Relaxed structures: amorphous Ti60Ca40

A learned potential made each cell by melting and quenching, and DFT then relaxed it at 0 K.

A cell of the glass, with its volume free (40 Ca and 60 Ti atoms), relaxed in r2SCAN:
100
Lattice="13.9605 0 0 0 13.9605 0 0 0 13.9605" pbc="T T T"
Ti 10.115 7.376 0.251
Ti 7.15 10.913 0.325
Ti 13.262 3.225 0.51
Ti 4.864 1.921 0.631
Ti 8.56 2.107 0.737
Ti 5.804 7.368 0.72
Ti 1.967 1.891 0.808
Ti 9.847 10.42 0.838
Ti 4.714 9.927 0.943
Ti 11.255 1.166 1.134
Ti 4.887 13.032 1.062
Ti 2.514 11.483 1.306
Ti 9.057 13.315 1.263
Ti 10.594 3.888 1.42
Ca 3.523 4.896 1.374
Ti 8.235 5.725 1.37
Ti 8.068 8.526 1.389
Ca 13.727 6.078 1.896
Ti 6.604 3.512 2.078
Ca 13.139 9.844 2.153
Ca 0.016 13.804 2.266
Ti 6.768 0.837 2.573
Ti 7.163 11.917 2.779
Ti 3.109 13.916 2.851
Ti 9.468 1.317 3.15
Ca 2.906 8.396 3.077
Ti 6.311 9.336 3.328
Ti 4.404 11.346 3.267
Ca 10.637 7.081 3.358
Ti 4.557 2.188 3.47
Ti 8.936 10.058 3.523
Ca 1.569 3.037 3.73
Ca 11.001 12.462 3.699
Ca 6.02 6.174 3.781
Ca 12.243 3.064 3.984
Ca 8.695 4.056 4.342
Ti 5.475 13.367 4.546
Ca 1.442 11.492 4.799
Ti 8.121 13.533 4.806
Ti 6.584 1.772 5.333
Ti 7.001 11.09 5.343
Ti 3.016 0.609 5.388
Ca 0.944 6.61 5.708
Ca 12.166 9.376 6.01
Ca 4.155 4.179 6.079
Ca 8.46 8.221 6.223
Ca 13.388 0.143 6.331
Ca 4.639 8.269 6.492
Ca 10.039 1.696 6.664
Ti 6.549 13.36 7.01
Ca 11.411 5.444 7.065
Ca 9.823 12.083 7.086
Ca 4.01 11.735 7.16
Ti 4.678 1.339 7.384
Ca 0.965 3.132 7.536
Ca 7.333 4.701 7.575
Ti 2.294 0.215 8.018
Ti 7.307 1.416 8.198
Ca 0.394 11.44 8.526
Ca 7.288 10.928 9.163
Ca 0.138 7.547 9.435
Ca 3.499 5.48 9.516
Ti 5.661 2.823 9.644
Ti 5.318 0.04 9.655
Ca 6.874 7.604 9.703
Ti 3.092 1.944 9.909
Ca 11.283 0.002 10.058
Ti 0.608 0.571 10.103
Ca 10.976 10.168 10.082
Ca 9.241 3.105 10.155
Ca 3.671 9.607 10.195
Ca 12.992 3.519 10.53
Ti 7.835 13.79 10.628
Ca 10.307 6.506 10.674
Ti 2.855 13.217 10.667
Ti 6.42 4.746 11.06
Ti 6.055 11.895 11.738
Ca 0.659 11.366 12.008
Ti 1.933 1.94 12.094
Ti 4.525 0.573 12.243
Ti 6.864 2.227 12.204
Ti 4.281 3.421 12.204
Ti 4.923 6.664 12.291
Ti 8.756 11.927 12.331
Ti 6.072 9.144 12.482
Ca 1.249 5.108 12.558
Ti 8.865 9.277 12.649
Ti 9.413 0.671 12.664
Ti 7.735 6.82 12.788
Ca 12.632 8.42 12.845
Ti 3.816 11.611 12.898
Ti 13.681 1.004 13.027
Ti 11.193 2.695 12.984
Ti 8.99 4.333 13.098
Ti 11.681 5.277 13.399
Ca 2.399 8.442 13.424
Ca 11.819 12.378 13.361
Ti 7.019 13.722 13.429
Ti 2.261 13.566 13.529
Ti 6.266 4.701 13.627

A cell of the glass, with its volume free (40 Ca and 60 Ti atoms), relaxed in r2SCAN:
100
Lattice="13.9976 0 0 0 13.9976 0 0 0 13.9976" pbc="T T T"
Ca 2.485 1.016 0.112
Ca 0.129 4.243 0.607
Ca 8.86 9.295 0.62
Ca 6.165 0.611 0.988
Ca 13.154 0.425 1.172
Ca 4.14 4.012 1.183
Ca 5.378 10.633 1.384
Ca 2.6 8.171 1.6
Ca 9.469 13.318 2.219
Ca 10.707 3.346 2.295
Ca 12.196 10.435 2.304
Ca 6.543 6.854 2.687
Ca 2.252 12.344 2.814
Ca 10.08 6.712 3.284
Ca 6.93 3.345 3.695
Ca 13.791 6.598 3.765
Ca 3.734 1.559 4.199
Ca 0.156 2.598 4.238
Ca 8.027 10.18 4.177
Ca 3.212 5.374 4.497
Ca 12.572 13.048 4.673
Ca 4.445 8.949 4.844
Ca 0.765 9.976 5.211
Ca 10.398 1.707 5.267
Ca 11.19 9.036 5.618
Ca 5.259 12.481 5.633
Ti 8.874 4.676 5.676
Ti 11.638 4.945 5.816
Ti 7.877 7.491 5.93
Ti 5.973 5.662 6.369
Ca 1.633 13.315 6.402
Ca 9.346 12.248 6.697
Ca 7.119 1.606 6.805
Ti 1.887 7.458 6.788
Ti 4.466 3.384 6.85
Ti 0.984 4.853 6.928
Ti 13.103 6.963 6.953
Ti 1.868 2.397 7.247
Ti 13.125 2.995 7.258
Ti 9.983 6.367 7.499
Ti 6.783 9.734 7.482
Ti 12.307 0.289 7.663
Ti 10.34 3.501 7.667
Ti 3.476 5.628 7.739
Ti 4.742 7.999 7.759
Ti 3.27 10.532 7.842
Ti 12.355 11.282 7.851
Ti 9.173 8.916 7.963
Ti 7.866 4.424 8.067
Ti 4.025 1.094 8.242
Ti 0.3 9.18 8.278
Ti 7.244 7.114 8.539
Ti 12.138 5.077 8.821
Ti 11.655 8.688 8.944
Ti 0.729 11.761 8.974
Ti 5.523 4.703 9.117
Ti 0.544 6.578 9.092
Ca 6.334 12.493 9.1
Ti 0.696 0.825 9.171
Ca 9.446 0.749 9.401
Ti 3.182 3.468 9.367
Ti 2.662 8.425 9.375
Ti 2.969 12.957 9.392
Ti 12.245 2.235 9.727
Ti 10.243 11.113 9.662
Ti 0.568 3.737 9.769
Ti 4.962 9.827 9.873
Ti 12.428 13.239 9.925
Ti 9.533 6.994 10.135
Ti 9.972 4.175 10.297
Ti 7.806 9.425 10.288
Ti 2.97 5.988 10.532
Ti 12.759 10.675 10.482
Ti 7.438 5.079 10.733
Ti 2.483 10.697 10.679
Ti 5.488 7.287 10.788
Ti 2.788 1.275 10.882
Ca 6.158 1.927 10.859
Ti 12.307 7.021 10.858
Ti 0.561 8.707 11.129
Ti 0.837 13.209 11.296
Ti 12.471 4.173 11.532
Ti 10.413 9.13 11.526
Ti 0.144 1.877 11.764
Ti 0.597 6.031 11.843
Ti 4.904 4.696 11.95
Ti 2.242 3.816 12.099
Ti 3.285 8.528 12.167
Ti 7.836 7.437 12.264
Ca 8.187 12.081 12.319
Ca 4.498 12.503 12.288
Ti 5.968 9.431 12.371
Ca 10.498 1.759 12.741
Ca 11.642 12.084 12.943
Ca 10.483 5.877 13.293
Ti 2.896 6.022 13.285
Ti 5.33 7.142 13.541
Ca 1.188 11.052 13.636
Ca 7.58 4.165 13.896
Ca 13.104 7.987 13.92

A cell of the glass, with its volume free (40 Ca and 60 Ti atoms), relaxed in r2SCAN:
100
Lattice="13.9451 0 0 0 13.9451 0 0 0 13.9451" pbc="T T T"
Ca 7.391 0.762 0.018
Ca 0.069 6.49 0.226
Ca 13.252 12.206 0.167
Ti 8.327 6.3 0.308
Ti 11.695 1.091 0.359
Ca 6.008 8.632 0.619
Ti 9.886 2.762 0.793
Ti 12.561 3.653 1.094
Ti 10.71 7.359 1.297
Ca 6.745 3.914 1.462
Ca 2.021 3.652 1.558
Ca 9.234 10.062 1.586
Ca 2.37 13.438 1.778
Ti 9.967 5.03 2.248
Ca 6.131 12.131 2.217
Ca 12.899 9.293 2.536
Ti 13.771 1.618 2.661
Ca 10.287 13.47 2.788
Ca 2.934 9.869 2.909
Ti 8.328 7.239 3.009
Ti 12.48 5.613 3.215
Ti 11.405 2.81 3.318
Ca 4.985 6.133 3.29
Ca 5.01 1.521 3.443
Ca 1.523 6.776 3.618
Ti 10.738 7.234 3.965
Ca 13.634 12.538 4.063
Ti 8.036 4.879 4.388
Ti 0.224 3.804 4.455
Ca 6.39 9.377 4.541
Ca 8.532 1.912 4.643
Ti 2.944 3.524 4.738
Ti 1.436 1.293 5.085
Ti 10.713 4.715 5.206
Ca 9.98 10.054 5.19
Ti 12.74 1.6 5.301
Ca 3.583 12.412 5.282
Ti 5.766 3.685 6.012
Ti 6.669 6.438 6.047
Ti 12.464 6.615 5.963
Ca 7.147 12.889 6.006
Ti 9.151 6.867 6.07
Ti 3.711 5.565 6.206
Ca 13.803 9.427 6.217
Ti 3.799 1.616 6.439
Ti 1.14 5.829 6.515
Ca 10.955 13.132 6.75
Ti 12.852 4.08 6.816
Ca 3.492 8.689 6.798
Ti 1.496 3.157 7.037
Ti 8.282 4.374 7.024
Ti 10.785 2.408 7.22
Ca 0.939 12.893 7.601
Ti 5.969 1.483 7.958
Ti 13.262 1.529 8.053
Ti 8.502 1.628 8.078
Ti 5.422 6.004 8.098
Ca 7.217 9.262 8.069
Ti 10.904 5.497 8.153
Ti 3.971 3.654 8.266
Ti 13.575 6.558 8.515
Ca 10.938 8.622 8.691
Ca 4.595 12.46 8.828
Ti 2.564 1.417 8.914
Ti 2.695 6.074 8.87
Ti 8.178 6.263 8.886
Ti 6.745 3.769 9.401
Ti 0.673 4.212 9.413
Ti 10.844 0.986 9.512
Ca 8.463 12.453 9.541
Ti 12.112 3.321 9.733
Ca 1.142 9.277 9.748
Ti 9.387 3.442 9.854
Ca 12.306 11.889 9.99
Ti 4.831 1.844 10.313
Ti 4.797 5.261 10.47
Ti 7.409 1.363 10.551
Ti 0.52 1.755 10.6
Ca 4.768 8.438 10.659
Ti 9.998 5.945 10.807
Ti 2.769 3.576 10.9
Ti 12.598 5.786 11.007
Ti 1.417 6.198 11.105
Ca 1.84 12.941 11.42
Ti 7.234 5.862 11.489
Ti 12.41 0.612 11.809
Ca 8.556 8.793 11.842
Ti 9.812 1.37 12.003
Ti 6.123 3.418 12.094
Ti 0.273 3.984 12.165
Ca 5.71 12.003 12.305
Ti 11.555 3.232 12.448
Ca 12.139 8.835 12.381
Ti 8.813 3.944 12.551
Ca 9.864 12.31 12.804
Ca 3.723 1.549 13.235
Ti 10.82 5.662 13.403
Ca 3.964 5.817 13.413
Ca 2.175 9.543 13.354
Ti 0.187 1.61 13.61

A cell of the glass, with its volume free (40 Ca and 60 Ti atoms), relaxed in r2SCAN:
100
Lattice="13.9208 0 0 0 13.9208 0 0 0 13.9208" pbc="T T T"
Ca 5.875 8.611 0.091
Ti 10.197 1.01 0.198
Ca 6.083 4.993 0.272
Ca 9.844 10 0.334
Ca 0.929 4.378 0.727
Ca 3.057 11.077 1.154
Ti 12.404 2.171 1.415
Ca 10.069 4.235 1.433
Ca 12.067 12.829 1.81
Ca 1.439 0.941 1.861
Ca 7.538 2.079 2.124
Ca 8.512 7.065 2.467
Ca 13.717 9.636 2.615
Ca 3.138 7.378 2.673
Ca 8.755 12.923 2.802
Ca 4.201 3.59 3.035
Ca 12.791 6.083 3.106
Ca 6.359 10.073 3.266
Ca 4.898 13.573 3.263
Ti 10.902 1.686 3.567
Ti 13.18 2.93 4.165
Ca 10.246 9.779 4.179
Ti 5.926 6.382 4.296
Ti 7.051 4.088 4.682
Ca 13.872 13.715 4.733
Ti 10.717 4.254 4.756
Ti 1.775 3.871 4.871
Ca 2.649 11.076 4.995
Ti 2.814 1.338 5.337
Ti 8.94 2.194 5.317
Ti 8.551 6.103 5.525
Ti 6.345 1.577 5.578
Ti 3.541 6.019 5.677
Ti 7.202 12.932 5.658
Ca 0.966 7.825 5.822
Ti 4.757 8.335 5.751
Ca 10.557 13.298 5.845
Ti 7.407 8.312 5.857
Ti 13.39 4.724 6.021
Ti 4.579 3.573 6.202
Ti 5.879 10.863 6.248
Ti 11.468 2.364 6.404
Ca 11.273 7.369 6.6
Ti 4.554 13.325 6.587
Ti 0.446 2.369 6.829
Ti 6.124 6.104 7.026
Ca 13.03 10.933 6.978
Ti 2.136 4.569 7.431
Ti 9.681 4.601 7.403
Ti 1.85 13.312 7.43
Ti 7.167 3.448 7.45
Ti 8.193 0.742 7.608
Ca 8.934 10.723 7.571
Ti 2.843 1.944 7.923
Ti 12.993 0.315 8.015
Ti 4.046 10.938 7.965
Ti 6.128 8.879 8.076
Ti 8.396 7.25 8.264
Ti 5.495 1.395 8.384
Ti 12.242 4.187 8.471
Ti 6.331 12.52 8.513
Ca 3.223 7.602 8.584
Ti 10.133 2.311 8.816
Ti 4.715 4.101 8.825
Ti 3.823 13.279 9.3
Ti 10.58 13.442 9.319
Ca 13.807 6.95 9.355
Ti 0.928 3.339 9.504
Ti 10.461 6.403 9.488
Ca 1.27 10.816 9.675
Ti 1.128 0.653 9.818
Ti 8.064 4.81 9.799
Ti 7.768 2.028 10
Ti 12.561 2.001 10.12
Ca 11.395 9.827 10.177
Ti 3.588 2.018 10.409
Ti 12.871 13.099 10.482
Ca 5.798 6.809 10.727
Ti 8.273 13.321 10.679
Ti 10.642 4.252 10.834
Ca 8.003 10.001 10.862
Ti 5.72 0.15 11.002
Ca 4.624 10.653 11.121
Ti 5.94 3.294 11.225
Ti 13.312 4.491 11.188
Ti 10.279 1.297 11.469
Ca 2.849 4.864 11.572
Ti 0.573 2.224 12.104
Ti 10.596 12.626 12.106
Ti 8.597 3.475 12.276
Ca 8.916 6.72 12.357
Ca 2.153 13.2 12.397
Ti 7.611 1.246 12.618
Ca 2.046 8.171 12.752
Ti 12.589 0.435 12.968
Ti 11.94 3.175 12.973
Ca 13.378 10.886 12.986
Ca 12.307 6.876 13.17
Ca 4.405 1.651 13.681
Ca 6.838 12.347 13.737

A cell of the glass, with its volume free (40 Ca and 60 Ti atoms), relaxed in r2SCAN:
100
Lattice="14.0028 0 0 0 14.0028 0 0 0 14.0028" pbc="T T T"
Ca 4.371 2.042 0.195
Ti 2.268 10.75 0.267
Ca 7.743 4.396 0.601
Ca 9.127 8.139 0.592
Ti 13.46 11.16 0.828
Ca 1.128 6.149 1.114
Ti 3.794 8.577 1.294
Ca 13.854 2.545 1.534
Ti 6.11 6.952 1.5
Ti 12.17 8.906 1.611
Ca 4.709 12.528 1.721
Ti 6.242 9.617 1.815
Ca 11.25 5.319 2.174
Ti 1.115 9.279 2.197
Ti 11.063 11.371 2.204
Ca 8.097 12.615 2.624
Ca 4.064 4.703 2.746
Ti 13.228 13.066 2.745
Ca 10.316 1.464 2.859
Ti 1.701 11.784 3.239
Ca 6.366 1.69 3.543
Ti 7.953 8.044 3.55
Ti 13.49 7.551 3.57
Ti 5.257 7.796 3.681
Ti 3.773 10.068 3.653
Ca 2.573 1.023 3.968
Ti 2.154 7.774 4.015
Ti 11.015 8.165 3.99
Ti 13.011 10.379 3.954
Ti 9.304 10.277 4.066
Ca 7.696 5.112 4.235
Ti 6.452 10.236 4.456
Ca 0.767 4.756 4.628
Ti 11.493 12.775 4.598
Ti 0.277 12.612 5.164
Ca 12.928 1.75 5.317
Ti 1.468 9.977 5.495
Ti 3.283 12.13 5.564
Ti 9.02 12.677 5.738
Ti 6.133 12.803 5.665
Ca 11.311 5.273 5.797
Ti 3.715 8.385 5.917
Ti 10.988 10.518 6.016
Ti 6.572 8.022 6.083
Ti 9.494 8.274 6.057
Ca 4.201 5.378 6.21
Ti 12.647 8.333 6.22
Ca 8.897 1.799 6.475
Ti 1.23 7.367 6.668
Ti 5.091 10.51 6.834
Ti 7.795 10.501 6.761
Ti 13.437 10.921 7.076
Ca 5.192 1.843 7.156
Ca 1.585 0.218 7.697
Ca 8.054 5.478 7.828
Ca 11.791 13.516 7.773
Ti 7.396 13.04 7.972
Ti 2.615 10.737 8.107
Ti 4.564 12.813 8.109
Ca 1.037 4.311 8.347
Ti 9.747 11.306 8.42
Ti 3.191 8.001 8.473
Ti 6.051 8.448 8.584
Ti 11.677 9.536 8.607
Ti 0.444 8.932 8.705
Ti 8.886 8.64 8.771
Ca 11.273 3.048 9.165
Ca 11.994 6.574 9.166
Ca 4.676 5.336 9.602
Ti 0.475 11.61 9.582
Ti 7.594 10.948 9.667
Ti 4.875 10.65 9.804
Ca 3.306 1.877 10.538
Ca 7.282 2.692 10.527
Ti 1.62 7.037 10.601
Ca 9.501 13.76 10.567
Ti 11.966 11.462 10.675
Ti 2.851 12.321 10.672
Ti 9.96 9.652 10.799
Ca 13.597 0.558 10.948
Ti 4.273 8.181 10.907
Ti 2.091 9.739 10.897
Ti 13.424 9.012 11.024
Ti 6.886 9.104 11.113
Ca 5.761 13.324 11.338
Ca 8.358 6.346 11.419
Ca 0.715 4.064 12.114
Ti 0.363 11.334 12.209
Ti 4.518 10.389 12.562
Ca 12.073 6.591 12.795
Ca 10.887 3.044 12.878
Ca 4.399 5.411 13.036
Ti 2.708 8.208 12.988
Ti 11.767 9.911 12.974
Ca 8.263 11.189 13.165
Ti 5.887 8.199 13.343
Ti 0.166 8.934 13.633
Ca 11.463 13.396 13.769
Ca 7.877 0.889 13.901
Ca 1.622 13.818 13.892

A cell of the glass, with its volume free (40 Ca and 60 Ti atoms), relaxed in r2SCAN:
100
Lattice="13.9894 0 0 0 13.9894 0 0 0 13.9894" pbc="T T T"
Ti 7.896 11.375 0.124
Ca 2.353 5.303 0.219
Ti 1.48 11.324 0.395
Ti 4.394 11.109 0.481
Ca 6.579 5.113 0.898
Ti 11.762 0.338 1.173
Ca 10.367 8.579 1.448
Ca 11.543 5.008 1.487
Ti 8.814 13.551 1.468
Ca 13.868 8.42 1.846
Ti 12.789 11.598 1.809
Ti 0.77 13.5 1.925
Ti 3.504 12.968 1.982
Ca 2.64 2.092 2.127
Ca 3.494 8.257 2.091
Ca 6.086 1.289 2.203
Ti 6.466 11.872 2.424
Ca 6.91 8.638 2.453
Ti 9.262 11.262 2.528
Ti 1.434 11.119 3.101
Ti 10.933 13.25 3.479
Ca 9.499 2.193 3.669
Ti 4.18 10.971 3.673
Ca 13.085 2.032 3.785
Ca 0.955 5.308 3.827
Ca 4.653 4.99 3.884
Ti 11.433 10.679 4.177
Ti 13.574 12.663 4.289
Ti 8.214 13.068 4.434
Ti 2.515 13.205 4.411
Ca 8.434 5.899 4.553
Ti 9.189 9.337 4.57
Ti 6.661 10.748 4.841
Ca 11.844 6.939 5.01
Ti 5.387 13.121 5.04
Ti 13.643 9.868 5.13
Ca 2.267 8.475 5.443
Ca 2.805 2.072 5.691
Ca 6.48 2.317 5.802
Ca 5.606 7.991 5.887
Ti 11.186 0.106 6.137
Ti 9.643 11.589 6.136
Ti 1.412 11.803 6.34
Ti 0.033 0.225 6.428
Ti 4.229 11.081 6.493
Ti 12.63 11.791 6.632
Ti 8.389 9.107 6.808
Ti 11.222 9.524 6.8
Ti 7.055 11.846 7.046
Ti 8.782 0.099 7.156
Ca 10.039 3.2 7.309
Ca 13.627 3.465 7.25
Ca 3.037 5.303 7.32
Ti 3.541 13.434 7.49
Ti 0.422 9.869 7.808
Ca 6.796 5.345 8.076
Ti 6.265 0.191 8.155
Ca 13.714 6.991 8.514
Ti 10.808 12.505 8.476
Ti 1.363 0.917 8.592
Ca 10.138 6.979 8.628
Ti 12.547 0.669 8.721
Ti 9.408 10.245 8.783
Ti 0.249 12.452 8.921
Ca 4.263 2.421 9.047
Ti 2.624 11.326 9.008
Ca 3.307 8.398 9.149
Ti 5.2 11.871 9.212
Ti 8.017 12.666 9.427
Ca 6.668 8.95 9.541
Ti 12.07 10.001 9.46
Ti 10.064 0.504 9.98
Ca 7.655 2.465 10.394
Ti 0.475 9.882 10.388
Ti 3.102 13.712 10.401
Ca 1.366 3.83 10.626
Ca 11.635 3.439 10.744
Ti 12.413 12.439 10.843
Ti 0.159 0.532 10.989
Ti 5.872 13.706 10.975
Ca 4.841 5.626 11.248
Ti 9.893 12.064 11.229
Ti 1.227 11.983 11.597
Ti 4.105 11.492 11.701
Ti 6.98 11.481 11.705
Ca 8.708 5.822 11.903
Ca 9.857 9.2 12.005
Ca 12.958 6.959 12.2
Ti 11.229 0.374 12.386
Ca 2.383 8.76 12.634
Ti 8.364 13.711 12.613
Ca 4.587 2.21 12.828
Ti 12.995 10.48 12.79
Ca 6.038 8.655 13.081
Ti 2.851 13.385 13.339
Ti 13.395 12.969 13.504
Ti 5.75 13.151 13.599
Ca 13.793 2.42 13.811
Ca 9.24 2.544 13.87
Ti 10.658 12.087 13.944
